Relaxed point defects in Ag2ZnC2O6 (R-3)

Each is one defect in a periodic cell, named by the atoms that it adds and removes. Nearby atoms may have rearranged, and its site needn't be the most stable one. Unless it was free, the lattice is the bulk crystal's, which may come from another functional.

One O vacancy (Ag12C12O35Zn6, charge +2), loosely relaxed in r2SCAN:
65
Lattice="-2.4771 -7.1509 5.7368 -7.4314 1.4302 5.7368 -7.4314 -1.4302 -5.7368" pbc="T T T"
Ag -7.493 -1.457 -2.295
O -10.834 -3.858 -1.246
O -5.829 -3.767 -1.2
O -8.704 -3.144 -1.19
C -9.968 -2.887 -1.185
C -4.964 -2.806 -1.189
O -10.382 -1.668 -1.2
O -5.372 -1.578 -1.234
Zn -7.443 -4.266 0.005
Zn -9.937 -0.008 -0.026
Zn -9.819 -8.365 0.14
Zn -12.217 -4.467 0.102
O -2.001 -2.618 1.09
C -12.473 -1.49 1.114
C -2.427 -1.4 1.143
O -13.747 -1.249 1.084
O -11.612 -0.534 1.12
O -6.293 -5.549 1.163
O -12.079 -2.72 1.226
O -3.697 -1.149 1.227
O -1.581 -0.421 1.182
O -7.03 -2.617 1.326
C -7.42 -1.387 1.336
O -9.369 -6.884 1.39
C -9.818 -5.679 1.354
O -11.097 -5.481 1.381
O -4.188 -4.799 1.358
O -9 -4.685 1.355
O -8.688 -1.107 1.379
O -6.545 -0.429 1.377
Ag -10.031 -2.825 2.312
Ag -4.908 -2.816 2.329
Ag -12.349 -7.153 2.41
Ag -14.847 -2.901 2.412
Ag -7.358 -7.331 2.471
Ag -7.303 -4.538 3.236
Ag -4.849 0.133 3.189
Ag -2.455 -4.255 3.336
Ag -9.825 -0.036 3.306
Ag -12.416 -4.246 3.423
O -13.615 -6.014 4.371
O -8.439 -2.247 4.392
O -5.729 -6.757 4.457
O -15.742 -6.706 4.496
O -3.599 -6.049 4.497
C -4.874 -5.792 4.505
C -14.876 -5.737 4.467
O -5.28 -4.563 4.488
O -15.274 -4.508 4.463
O -10.349 -4.462 4.531
C -7.333 -1.883 4.529
O -11.128 -1.635 4.539
O -6.246 -1.459 4.51
O -10.743 -6.671 4.565
O -8.637 -5.899 4.586
C -9.912 -5.681 4.586
Zn -7.426 -7.12 5.741
Zn -10.12 -2.909 5.85
O -6.691 -3.214 6.536
C -7.461 -4.234 6.776
O -6.974 -5.42 6.895
O -8.726 -4.014 6.939
O -12.021 -5.561 6.972
C -12.46 -4.35 6.962
Ag -9.928 -5.665 8.154

One Ag vacancy (Ag11C12O36Zn6, charge -1), loosely relaxed in r2SCAN:
65
Lattice="-2.4771 -7.1509 5.7368 -7.4314 1.4302 5.7368 -7.4314 -1.4302 -5.7368" pbc="T T T"
Zn -7.428 -1.434 -5.665
O -10.76 -3.829 -1.316
O -8.628 -3.119 -1.253
C -9.879 -2.866 -1.251
O -5.38 -1.635 -1.253
O -5.812 -3.833 -1.231
C -4.973 -2.844 -1.242
O -10.314 -1.645 -1.243
Zn -12.369 -4.292 -0.005
Zn -7.423 -4.264 -0.014
Zn -9.869 -0.038 -0.017
Zn -4.991 -0.013 -0.014
O -9.44 -6.922 1.198
C -9.875 -5.716 1.186
O -11.15 -5.486 1.198
O -6.236 -5.495 1.248
O -9.043 -4.722 1.236
O -11.934 -2.675 1.212
O -2.07 -2.638 1.183
C -12.377 -1.456 1.175
C -7.423 -1.432 1.233
C -2.496 -1.414 1.173
O -13.641 -1.232 1.188
O -3.772 -1.184 1.216
O -11.529 -0.478 1.2
O -1.665 -0.437 1.19
O -6.998 -2.651 1.257
O -8.691 -1.193 1.257
O -6.579 -0.453 1.271
Ag -9.914 -2.866 2.42
Ag -4.942 -2.868 2.412
Ag -12.284 -7.168 2.468
Ag -7.498 -7.239 2.467
Ag -14.897 -2.746 2.463
Ag -12.409 -4.293 3.324
Ag -7.439 -4.324 3.318
Ag -2.452 -4.295 3.314
Ag -9.912 0.011 3.331
Ag -4.922 0.001 3.326
O -11.127 -1.685 4.433
O -15.724 -6.702 4.492
O -10.759 -6.697 4.505
O -5.811 -6.679 4.501
O -13.598 -5.985 4.514
O -8.639 -5.955 4.533
O -3.684 -5.967 4.502
C -14.865 -5.734 4.531
C -9.918 -5.738 4.522
C -4.951 -5.715 4.526
O -15.277 -4.511 4.511
O -10.33 -4.499 4.463
O -5.366 -4.489 4.497
O -8.274 -2.405 4.494
O -6.156 -1.68 4.492
C -7.424 -1.43 4.517
O -7.842 -0.208 4.489
Zn -9.923 -2.856 5.711
O -11.978 -5.532 6.996
O -6.994 -5.493 6.987
C -12.401 -4.31 6.956
C -7.417 -4.273 6.968
O -8.691 -4.026 6.982
O -11.543 -3.338 6.96
O -6.575 -3.291 7.001
Ag -9.903 -5.708 8.158

One Zn vacancy (Ag12C12O36Zn5, charge -2), loosely relaxed in r2SCAN:
65
Lattice="-2.4771 -7.1509 5.7368 -7.4314 1.4302 5.7368 -7.4314 -1.4302 -5.7368" pbc="T T T"
Ag -7.428 -1.44 -2.52
O -10.743 -3.813 -1.267
O -5.781 -3.835 -1.212
O -8.637 -3.055 -1.213
C -4.949 -2.852 -1.198
C -9.903 -2.828 -1.211
O -10.348 -1.616 -1.227
O -5.379 -1.641 -1.222
Zn -7.419 -4.262 -0.026
Zn -4.957 -0.007 0.015
O -6.229 -5.482 1.229
O -11.193 -5.382 1.25
O -9.072 -4.637 1.181
O -11.863 -2.684 1.2
O -6.966 -2.628 1.207
C -7.414 -1.412 1.176
O -3.844 -1.272 1.209
O -8.684 -1.204 1.181
O -6.59 -0.424 1.208
C -9.911 -5.629 1.306
O -2.162 -2.752 1.32
C -12.289 -1.458 1.315
C -2.57 -1.505 1.332
O -11.394 -0.503 1.306
O -13.508 -1.19 1.492
O -1.739 -0.578 1.532
O -9.507 -6.797 1.55
Ag -7.422 -7.223 2.321
Ag -14.905 -2.819 2.281
Ag -12.349 -7.119 2.359
Ag -4.976 -2.932 2.482
Ag -9.844 -2.767 2.502
Ag -7.492 -4.385 3.23
Ag -12.359 -4.216 3.252
Ag -2.425 -4.321 3.445
Ag -4.99 -0.024 3.383
Ag -9.907 0.076 3.416
O -15.605 -6.569 4.223
O -3.827 -5.951 4.219
O -7.822 -0.351 4.2
O -5.931 -6.656 4.434
C -5.045 -5.694 4.419
C -14.769 -5.642 4.403
O -15.167 -4.393 4.414
C -7.422 -1.523 4.428
O -10.739 -6.724 4.528
O -13.495 -5.879 4.524
O -10.367 -4.519 4.522
O -5.473 -4.471 4.54
O -6.14 -1.774 4.475
O -11.106 -1.663 4.502
O -8.647 -5.942 4.56
C -9.917 -5.734 4.558
O -8.259 -2.517 4.551
Zn -12.373 -7.137 5.721
Zn -4.953 -2.861 5.735
Zn -9.916 -2.881 5.757
O -11.951 -5.503 6.95
C -12.386 -4.294 6.927
C -7.433 -4.317 6.95
O -11.558 -3.308 6.939
O -6.99 -5.53 6.971
O -8.7 -4.091 6.952
O -6.592 -3.334 7
Ag -9.903 -5.716 8.257

One Zn vacancy (Ag12C12O36Zn5, charge -1, atomic moments summing to 1 μB), loosely relaxed in r2SCAN:
65
Lattice="-2.4771 -7.1509 5.7368 -7.4314 1.4302 5.7368 -7.4314 -1.4302 -5.7368" pbc="T T T"
Ag -7.397 -1.383 -2.444
O -10.752 -3.816 -1.324
O -8.641 -3.061 -1.269
C -9.905 -2.834 -1.261
O -10.351 -1.623 -1.259
O -5.753 -3.836 -1.199
C -4.924 -2.854 -1.2
O -5.347 -1.641 -1.205
Zn -7.412 -4.235 -0.036
Zn -4.961 -0.009 0.026
O -11.211 -5.36 1.246
O -9.09 -4.618 1.154
O -11.858 -2.676 1.177
O -6.965 -2.629 1.195
C -7.416 -1.416 1.171
O -8.686 -1.207 1.177
O -3.832 -1.25 1.242
O -6.591 -0.426 1.215
C -9.926 -5.602 1.3
O -6.256 -5.48 1.27
O -2.206 -2.786 1.327
C -12.268 -1.458 1.335
O -11.399 -0.49 1.279
C -2.575 -1.534 1.358
O -9.538 -6.777 1.552
O -13.478 -1.201 1.616
O -1.695 -0.646 1.57
Ag -12.314 -7.187 2.23
Ag -14.929 -2.798 2.185
Ag -7.442 -7.229 2.255
Ag -4.982 -2.932 2.471
Ag -9.834 -2.77 2.505
Ag -7.497 -4.383 3.231
Ag -12.348 -4.217 3.268
Ag -2.393 -4.334 3.538
Ag -5.025 0.042 3.511
Ag -9.901 0.074 3.456
O -3.849 -5.936 4.088
O -15.644 -6.498 4.169
O -7.813 -0.372 4.208
C -5.056 -5.691 4.393
C -14.76 -5.613 4.377
O -15.125 -4.359 4.406
C -7.417 -1.546 4.443
O -10.734 -6.724 4.529
O -5.913 -6.666 4.467
O -13.503 -5.899 4.49
O -10.361 -4.52 4.532
O -6.129 -1.786 4.486
O -11.079 -1.669 4.469
O -8.64 -5.941 4.563
C -9.91 -5.734 4.566
O -5.47 -4.475 4.56
O -8.247 -2.537 4.583
Zn -12.366 -7.139 5.706
Zn -4.954 -2.856 5.735
Zn -9.927 -2.912 5.769
O -11.984 -5.503 6.935
C -12.409 -4.292 6.931
O -11.587 -3.306 6.923
O -6.989 -5.523 6.997
C -7.436 -4.312 7
O -8.7 -4.086 7.013
O -6.589 -3.329 7.06
Ag -9.942 -5.784 8.185

One C vacancy (Ag12C11O36Zn6, charge -4), loosely relaxed in r2SCAN:
65
Lattice="-2.4771 -7.1509 5.7368 -7.4314 1.4302 5.7368 -7.4314 -1.4302 -5.7368" pbc="T T T"
Zn -7.441 -1.455 -5.701
Ag -7.395 -1.467 -2.312
C -4.893 -2.858 -1.264
O -5.282 -1.625 -1.332
O -10.763 -3.859 -1.249
O -5.79 -3.8 -1.231
O -8.646 -3.13 -1.166
C -9.91 -2.902 -1.151
O -10.329 -1.671 -1.118
Zn -12.419 -4.244 0.027
Zn -7.405 -4.351 0.117
Zn -9.889 -0.003 0.126
O -3.542 -1.372 0.802
O -9.331 -4.869 0.906
O -6.062 -5.665 1.024
O -11.781 -0.36 0.971
C -10.114 -5.816 1.155
O -4.103 -4.562 1.171
C -2.35 -1.549 1.157
C -12.475 -1.409 1.168
O -11.391 -5.588 1.267
O -1.909 -2.757 1.327
O -11.945 -2.585 1.259
O -13.757 -1.259 1.324
O -9.662 -7.023 1.365
O -1.556 -0.545 1.401
O -7.326 -3.235 1.623
O -5.914 -0.414 1.637
O -9.121 -0.68 1.725
Ag -9.543 -2.744 2.137
Ag -5.269 -2.598 2.081
Ag -7.437 -7.073 2.306
Ag -12.499 -7.28 2.442
Ag -14.856 -2.847 2.649
Ag -2.517 -4.378 3.225
Ag -7.552 -4.446 3.325
Ag -12.366 -4.277 3.324
Ag -10.011 0.35 3.301
Ag -4.754 -0.106 3.361
O -10.266 -4.497 4.32
O -10.771 -6.683 4.388
O -13.622 -6.038 4.414
C -9.909 -5.73 4.442
O -11.081 -1.726 4.418
O -15.767 -6.682 4.531
O -5.793 -6.601 4.545
O -8.644 -6.007 4.533
C -14.881 -5.751 4.513
O -15.258 -4.51 4.511
O -5.37 -4.412 4.517
O -3.68 -5.866 4.629
C -4.949 -5.615 4.592
O -8.209 -2.458 4.692
O -6.177 -1.546 4.722
C -7.457 -1.415 4.73
O -7.985 -0.238 4.737
Zn -9.893 -2.845 5.713
Zn -7.419 -7.119 5.823
O -11.586 -5.311 6.487
O -6.843 -5.305 6.703
C -12.215 -4.233 6.711
C -7.398 -4.18 6.909
O -8.682 -4.058 7.001
O -6.622 -3.144 7.065
Ag -9.951 -6.169 7.963

One C vacancy (Ag12C11O36Zn6, charge -3, atomic moments summing to 1 μB), loosely relaxed in r2SCAN:
65
Lattice="-2.4771 -7.1509 5.7368 -7.4314 1.4302 5.7368 -7.4314 -1.4302 -5.7368" pbc="T T T"
Zn -7.42 -1.458 -5.69
Ag -7.423 -1.463 -2.273
O -5.279 -1.625 -1.376
C -4.896 -2.858 -1.274
O -10.8 -3.868 -1.236
O -5.797 -3.797 -1.211
O -8.68 -3.155 -1.2
C -9.945 -2.91 -1.18
O -10.348 -1.674 -1.169
Zn -12.433 -4.261 0.027
Zn -7.451 -4.34 0.102
Zn -9.897 0.02 0.088
O -3.524 -1.335 0.861
O -11.716 -0.372 1.043
O -6.124 -5.573 1.142
O -9.311 -4.86 1.052
C -10.113 -5.824 1.21
O -4.137 -4.52 1.229
C -2.327 -1.554 1.195
C -12.429 -1.417 1.203
O -11.389 -5.599 1.276
O -1.919 -2.774 1.344
O -11.892 -2.599 1.3
O -13.709 -1.273 1.316
O -9.651 -7.029 1.367
O -1.511 -0.57 1.435
O -5.957 -0.526 1.543
O -7.395 -3.11 1.568
O -8.99 -0.664 1.639
Ag -5.314 -2.603 1.783
Ag -9.529 -2.677 1.855
Ag -12.504 -7.31 2.447
Ag -7.439 -7.084 2.36
Ag -14.827 -2.852 2.631
Ag -2.494 -4.364 3.277
Ag -12.356 -4.281 3.338
Ag -9.948 0.245 3.308
Ag -7.474 -4.33 3.354
Ag -4.87 -0.095 3.353
O -10.764 -6.657 4.411
O -13.601 -6.014 4.45
C -9.898 -5.705 4.447
O -10.26 -4.473 4.361
O -11.084 -1.725 4.43
O -5.787 -6.645 4.511
O -8.631 -5.989 4.489
O -5.383 -4.454 4.532
O -15.728 -6.705 4.553
O -3.678 -5.898 4.615
C -14.867 -5.754 4.553
C -4.946 -5.654 4.579
O -15.267 -4.521 4.571
O -8.224 -2.44 4.688
O -6.174 -1.569 4.716
C -7.452 -1.413 4.729
O -7.958 -0.228 4.731
Zn -9.901 -2.845 5.718
Zn -7.405 -7.11 5.769
O -11.68 -5.269 6.561
O -6.879 -5.356 6.763
C -12.278 -4.178 6.793
C -7.417 -4.213 6.933
O -8.705 -4.089 7.027
O -6.64 -3.18 7.054
Ag -9.908 -6.166 7.765

One interstitial O atom (Ag12C12O37Zn6, charge -2), loosely relaxed in r2SCAN:
67
Lattice="-2.4771 -7.1509 5.7368 -7.4314 1.4302 5.7368 -7.4314 -1.4302 -5.7368" pbc="T T T"
Ag -7.318 -1.387 -2.324
O -10.326 -1.622 -1.33
O -10.745 -3.822 -1.236
O -8.638 -3.062 -1.157
C -9.9 -2.837 -1.215
O -5.681 -3.916 -0.788
C -4.939 -2.869 -0.819
O -5.451 -1.697 -0.759
Zn -12.395 -4.23 -0.006
Zn -7.449 -4.252 0.078
Zn -4.93 -0.012 0.141
O -13.255 -1.185 0.17
O -9.395 -6.963 1.001
C -9.877 -5.774 1.111
O -8.67 -1.125 1.132
O -11.146 -5.565 1.155
O -9.055 -4.772 1.244
O -11.969 -2.738 1.229
O -1.562 -0.498 1.228
C -2.42 -1.463 1.317
C -12.485 -1.395 1.266
C -7.431 -1.414 1.281
O -11.374 -0.502 1.293
O -6.227 -5.491 1.411
O -7.076 -2.652 1.392
O -2.016 -2.693 1.354
O -3.666 -1.179 1.445
O -6.548 -0.475 1.408
Ag -14.769 -2.798 2.337
Ag -9.947 -2.805 2.281
Ag -7.484 -7.287 2.384
Ag -12.383 -7.141 2.42
Ag -4.968 -2.866 2.411
O -13.174 -1.242 2.452
Ag -12.34 -3.992 3.243
Ag -10.108 -0.127 3.245
Ag -7.389 -4.449 3.396
Ag -2.493 -4.324 3.42
Ag -5.073 -0.018 3.588
O -15.683 -6.396 3.987
C -14.803 -5.525 4.274
O -6.331 -1.933 4.306
O -7.974 -0.388 4.34
O -10.82 -6.755 4.425
O -13.546 -5.821 4.396
O -15.178 -4.281 4.378
O -8.464 -2.566 4.357
C -7.579 -1.61 4.358
O -3.652 -6.119 4.505
C -9.987 -5.761 4.543
O -5.287 -4.596 4.534
O -5.784 -6.78 4.607
O -8.717 -6.006 4.553
C -4.916 -5.827 4.578
O -10.444 -4.565 4.593
O -11.088 -1.589 4.817
Zn -12.522 -7.137 5.681
Zn -7.422 1.28 5.716
Zn -9.941 -2.927 5.788
O -6.649 -3.306 6.845
O -11.979 -5.521 6.905
O -6.968 -5.512 6.941
C -7.448 -4.314 6.864
O -8.723 -4.133 6.876
C -12.395 -4.315 7.048
O -11.522 -3.362 7.162
Ag -10 -5.741 8.14

One interstitial O atom (Ag12C12O37Zn6, charge -1, atomic moments summing to 1 μB), loosely relaxed in r2SCAN:
67
Lattice="-2.4771 -7.1509 5.7368 -7.4314 1.4302 5.7368 -7.4314 -1.4302 -5.7368" pbc="T T T"
Ag -7.208 -1.347 -2.339
O -10.342 -1.599 -1.261
O -10.716 -3.804 -1.201
O -8.617 -3.019 -1.225
C -9.888 -2.808 -1.206
C -4.926 -2.9 -0.857
O -5.689 -3.928 -0.81
O -5.412 -1.71 -0.818
Zn -12.377 -4.248 -0.019
Zn -7.467 -4.232 0.07
Zn -4.924 -0.027 0.141
O -13.266 -1.154 0.183
O -9.44 -6.963 1.105
O -8.718 -1.128 1.148
C -9.894 -5.755 1.162
O -11.161 -5.528 1.201
C -7.464 -1.394 1.245
O -9.06 -4.762 1.25
O -12.001 -2.713 1.264
O -2.039 -2.714 1.34
O -7.088 -2.625 1.349
C -2.421 -1.477 1.327
C -12.532 -1.398 1.272
O -1.544 -0.527 1.271
O -6.595 -0.439 1.325
O -6.209 -5.475 1.422
O -3.666 -1.179 1.446
O -11.453 -0.494 1.405
Ag -7.439 -7.233 2.326
Ag -14.827 -2.888 2.35
Ag -9.962 -2.8 2.307
Ag -12.4 -7.164 2.428
Ag -4.985 -2.87 2.385
O -13.282 -1.357 2.461
Ag -12.353 -4.074 3.268
Ag -10.046 -0.081 3.315
Ag -7.37 -4.41 3.407
Ag -2.513 -4.311 3.413
Ag -5.062 -0.006 3.56
O -15.702 -6.406 3.998
C -14.829 -5.536 4.311
O -8.441 -2.54 4.328
O -6.3 -1.913 4.309
O -7.938 -0.365 4.343
O -10.809 -6.791 4.378
O -8.695 -6.06 4.437
O -15.206 -4.291 4.41
C -7.55 -1.589 4.351
O -3.647 -6.097 4.529
O -13.575 -5.834 4.465
C -9.965 -5.801 4.479
O -5.282 -4.578 4.539
O -5.78 -6.761 4.609
C -4.912 -5.809 4.59
O -10.41 -4.605 4.564
O -11.082 -1.641 4.753
Zn -12.535 -7.132 5.733
Zn -7.451 1.299 5.713
Zn -9.92 -2.942 5.758
O -8.693 -4.137 6.831
O -11.983 -5.53 6.915
O -6.945 -5.519 6.923
C -7.421 -4.322 6.853
O -6.613 -3.315 6.873
C -12.38 -4.314 7.045
O -11.501 -3.369 7.138
Ag -9.974 -5.711 8.126

One interstitial Ag atom (Ag13C12O36Zn6, charge +1), loosely relaxed in r2SCAN:
67
Lattice="-2.4771 -7.1509 5.7368 -7.4314 1.4302 5.7368 -7.4314 -1.4302 -5.7368" pbc="T T T"
Ag -7.442 -1.405 -2.439
O -5.387 -1.713 -1.276
O -10.684 -3.836 -1.228
O -10.359 -1.621 -1.223
C -4.893 -2.891 -1.102
C -9.892 -2.82 -1.146
O -7.927 -5.907 -0.984
O -8.617 -3.005 -1.039
O -5.655 -3.921 -0.935
Zn -4.998 -0.036 -0.051
Zn -7.443 -4.304 0.295
C -12.413 -1.435 1.129
C -7.476 -1.402 1.147
O -13.684 -1.151 1.105
O -6.647 -0.421 1.079
O -11.192 -5.497 1.225
O -12.055 -2.678 1.157
C -2.586 -1.439 1.222
O -8.745 -1.176 1.179
O -1.644 -0.561 1.158
O -11.547 -0.495 1.212
O -9.52 -6.979 1.288
C -9.927 -5.752 1.281
O -2.285 -2.706 1.305
O -7.033 -2.61 1.269
O -3.822 -1.099 1.288
O -6.207 -5.519 1.404
O -9.083 -4.786 1.408
Ag -9.979 -2.797 2.336
Ag -12.386 -7.209 2.354
Ag -7.446 -7.227 2.429
Ag -4.972 -2.922 2.353
Ag -12.344 -4.353 3.221
Ag -14.713 -2.803 3.235
Ag -2.465 -4.31 3.324
Ag -9.93 0.001 3.284
Ag -4.917 0.111 3.28
Ag -7.435 -4.328 3.425
O -7.685 -0.124 4.134
O -8.302 -2.287 4.156
O -6.108 -1.736 4.18
C -7.362 -1.386 4.167
O -10.819 -6.687 4.398
O -15.68 -6.665 4.53
O -5.797 -6.736 4.541
O -8.682 -6.013 4.46
O -3.689 -5.973 4.491
C -4.964 -5.754 4.545
C -9.941 -5.743 4.473
O -10.344 -4.511 4.469
O -5.387 -4.536 4.518
O -13.594 -5.852 4.563
C -14.865 -5.675 4.636
O -11.043 -1.627 4.597
Zn -4.852 -2.907 5.624
Zn -12.387 -7.137 5.705
Zn -2.485 -7.068 5.651
Zn -10.051 -2.968 5.707
Ag -7.602 -1.496 6.487
O -8.646 -4.009 6.84
C -7.393 -4.334 6.872
O -6.492 -3.397 6.89
O -11.972 -5.578 6.995
O -7.036 -5.56 6.963
C -12.383 -4.36 7.042
O -11.511 -3.402 7.076
Ag -9.825 -5.679 8.05

One interstitial Zn atom (Ag12C12O36Zn7, charge +2), loosely relaxed in r2SCAN:
67
Lattice="-2.4771 -7.1509 5.7368 -7.4314 1.4302 5.7368 -7.4314 -1.4302 -5.7368" pbc="T T T"
Ag -7.453 -1.297 -2.344
O -10.631 -3.829 -1.262
O -5.365 -1.693 -1.314
C -9.852 -2.807 -1.173
O -10.33 -1.61 -1.237
O -8.57 -2.98 -1.068
C -4.888 -2.876 -1.12
O -5.648 -3.895 -0.906
Zn -9.96 -0.002 -0.002
Zn -5.003 -0.034 -0.047
Zn -7.446 -4.302 0.249
O -13.859 -1.514 0.961
O -6.677 -0.462 1.023
C -12.528 -1.646 1.064
O -11.8 -0.618 1.107
O -11.181 -5.565 1.226
O -12.053 -2.84 1.182
O -2.086 -2.748 1.207
C -2.482 -1.478 1.172
C -7.515 -1.417 1.18
O -8.787 -1.161 1.247
O -3.729 -1.234 1.224
O -1.585 -0.565 1.158
O -9.49 -7.028 1.311
C -9.908 -5.8 1.275
O -6.272 -5.533 1.416
O -9.083 -4.821 1.353
O -7.109 -2.634 1.363
Ag -12.355 -7.238 2.338
Ag -4.978 -2.916 2.333
Ag -7.409 -7.301 2.434
Ag -9.945 -2.833 2.371
Ag -14.617 -2.628 3.124
Ag -12.375 -4.392 3.246
Ag -4.859 0.234 3.245
Ag -9.893 0 3.343
Ag -2.473 -4.345 3.36
Ag -7.503 -4.218 3.423
O -5.969 -1.599 4.113
O -7.598 -0.048 4.058
C -7.202 -1.262 4.202
O -10.304 -4.432 4.39
O -10.83 -6.599 4.464
O -8.677 -5.963 4.472
O -3.737 -5.946 4.524
C -9.93 -5.682 4.474
O -5.83 -6.731 4.559
O -15.699 -6.589 4.566
O -13.594 -5.849 4.6
C -5.01 -5.737 4.572
C -14.862 -5.62 4.613
O -5.459 -4.523 4.56
O -15.301 -4.391 4.595
O -8.08 -2.166 4.576
O -11.037 -1.632 4.559
Zn -2.488 -7.064 5.649
Zn -4.759 -2.964 5.604
Zn -10.206 -3 5.745
Zn -7.664 -1.69 6.471
O -8.7 -3.989 6.841
C -7.448 -4.289 6.87
O -6.591 -3.291 6.875
O -7.029 -5.489 6.956
O -12.049 -5.606 7.054
C -12.454 -4.384 7.085
O -11.569 -3.43 7.132
Ag -9.85 -5.666 7.984

One interstitial Zn atom (Ag12C12O36Zn7, charge +1, atomic moments summing to 0.7 μB), loosely relaxed in r2SCAN:
67
Lattice="-2.4771 -7.1509 5.7368 -7.4314 1.4302 5.7368 -7.4314 -1.4302 -5.7368" pbc="T T T"
Ag -7.346 -4.244 -2.404
Ag -7.456 -1.46 -2.443
O -10.627 -3.851 -1.286
O -5.376 -1.715 -1.285
O -10.352 -1.634 -1.181
C -4.914 -2.902 -1.089
C -9.864 -2.824 -1.094
O -8.602 -2.982 -0.877
O -7.907 -5.924 -0.827
O -5.676 -3.894 -0.798
Zn -5 -0.037 -0.085
Zn -9.924 -0.014 0.014
Zn -7.42 -4.314 0.409
O -13.804 -1.411 0.809
C -12.506 -1.561 0.98
O -6.655 -0.479 1.041
O -12.047 -2.761 1.077
O -2.106 -2.669 1.091
C -2.498 -1.416 1.09
O -11.751 -0.548 1.121
O -1.613 -0.489 1.077
O -11.202 -5.528 1.179
C -7.501 -1.42 1.239
O -3.751 -1.16 1.187
O -9.528 -7.007 1.283
C -9.939 -5.779 1.284
O -8.77 -1.162 1.285
O -6.192 -5.53 1.514
O -9.107 -4.812 1.469
O -7.096 -2.629 1.487
Ag -4.898 -2.894 2.316
Ag -7.459 -7.284 2.418
Ag -12.38 -7.192 2.358
Ag -10.016 -2.818 2.352
Ag -12.43 -4.329 3.214
Ag -4.832 0.168 3.212
Ag -2.358 -4.314 3.307
Ag -9.965 -0.005 3.322
Ag -7.571 -4.179 3.513
O -7.668 -0.066 4.022
O -6.024 -1.606 4.142
C -7.259 -1.267 4.241
O -10.82 -6.724 4.422
O -8.697 -6.004 4.441
O -3.708 -5.909 4.441
O -10.384 -4.534 4.422
O -5.427 -4.492 4.433
O -5.805 -6.696 4.508
O -15.669 -6.648 4.499
C -9.963 -5.764 4.458
C -4.983 -5.705 4.486
O -11.071 -1.689 4.49
O -13.578 -5.862 4.625
C -14.849 -5.674 4.706
O -8.124 -2.156 4.667
Zn -4.811 -2.933 5.548
Zn -2.489 -7.028 5.588
Zn -10.122 -2.99 5.677
O -6.568 -3.303 6.732
Zn -7.59 -1.589 6.657
C -7.419 -4.294 6.762
O -8.678 -4.004 6.786
O -7.003 -5.497 6.865
O -11.98 -5.606 7.054
C -12.378 -4.38 7.102
O -11.494 -3.427 7.094
Ag -9.76 -5.668 8.005

One interstitial C atom (Ag12C13O36Zn6, charge +4), loosely relaxed in r2SCAN:
67
Lattice="-2.4771 -7.1509 5.7368 -7.4314 1.4302 5.7368 -7.4314 -1.4302 -5.7368" pbc="T T T"
Ag -7.469 -1.629 -2.283
O -5.823 -3.864 -1.347
C -4.933 -2.909 -1.258
O -10.995 -3.802 -1.243
O -8.847 -3.144 -1.179
O -5.364 -1.694 -1.241
C -10.095 -2.853 -1.135
O -10.513 -1.626 -1.083
Zn -7.482 -4.266 -0.024
Zn -4.919 -0.134 -0.009
O -6.254 -5.545 0.995
C -13.624 -2.398 0.953
O -13.545 -0.933 1.029
O -9.417 -6.848 1.147
O -12.184 -2.43 1.227
C -7.414 -1.44 1.241
O -3.519 -1.262 1.232
O -8.672 -1.151 1.206
C -12.217 -1.078 1.196
C -9.868 -5.652 1.254
O -9.066 -4.648 1.271
O -1.847 -2.753 1.339
O -7.028 -2.679 1.255
C -2.267 -1.513 1.291
O -6.522 -0.501 1.328
O -11.148 -5.447 1.409
O -1.391 -0.553 1.36
O -11.365 -0.248 1.361
Ag -4.941 -2.784 2.263
Ag -12.38 -7.275 2.366
Ag -7.469 -6.879 2.501
Ag -14.647 -3.26 2.492
Ag -9.861 -2.811 2.468
Ag -7.464 -4.161 3.226
Ag -2.652 -4.236 3.248
Ag -9.83 -0.034 3.234
Ag -5.042 -0.01 3.29
Ag -12.241 -4.309 3.485
O -15.326 -4.448 4.197
O -10.644 -6.731 4.338
O -13.642 -5.953 4.304
C -14.896 -5.693 4.333
O -5.842 -6.826 4.375
O -15.767 -6.635 4.436
O -3.792 -5.924 4.364
C -5.08 -5.799 4.403
O -5.578 -4.603 4.427
O -8.539 -5.982 4.484
C -9.798 -5.755 4.452
O -10.231 -4.532 4.452
O -11.103 -1.749 4.466
O -8.229 -2.329 4.578
O -7.908 -0.087 4.584
C -7.636 -1.274 4.827
O -6.331 -1.437 5.436
Zn -12.204 -7.098 5.556
Zn -2.63 -6.833 5.649
Zn -4.824 -3.339 5.68
Zn -9.948 -2.952 5.803
O -11.908 -5.481 6.728
C -12.412 -4.293 6.764
C -7.378 -4.485 6.897
O -8.609 -4.146 6.89
O -11.607 -3.279 6.9
O -6.994 -5.713 6.96
O -6.441 -3.575 6.955
Ag -9.974 -5.679 8.006
